Relaxed structures from a DFT study of the gas-phase abstraction SiH2(CH3)2 + Br → SiH(CH3)2 + HBr

They can include metastable forms and fragments. Learned potentials proposed many of the starting structures.

A free molecule (2 C, 8 H and 1 Si atoms, singlet), relaxed in ωB97X-D3(BJ):
11
pbc="F F F"
C -1.048 1.177 0.057
H -1.672 0.882 -0.802
H -1.714 1.567 0.842
H -0.389 1.998 -0.269
Si -0.044 -0.275 0.678
H -0.961 -1.358 1.134
H 0.769 0.147 1.855
C 1.087 -0.932 -0.661
H 0.505 -1.268 -1.534
H 1.68 -1.787 -0.299
H 1.787 -0.152 -1

A free molecule (2 C, 7 H and 1 Si atoms, doublet), relaxed in ωB97X-D3(BJ):
10
pbc="F F F"
C 0.985 0.322 -1.17
H 0.313 1.116 -1.54
H 1.79 0.802 -0.592
H 1.437 -0.175 -2.041
Si 0.029 -0.895 -0.107
H -1.022 -1.577 -0.925
C -0.758 -0.037 1.366
H 0.006 0.435 2.003
H -1.449 0.753 1.023
H -1.33 -0.745 1.984
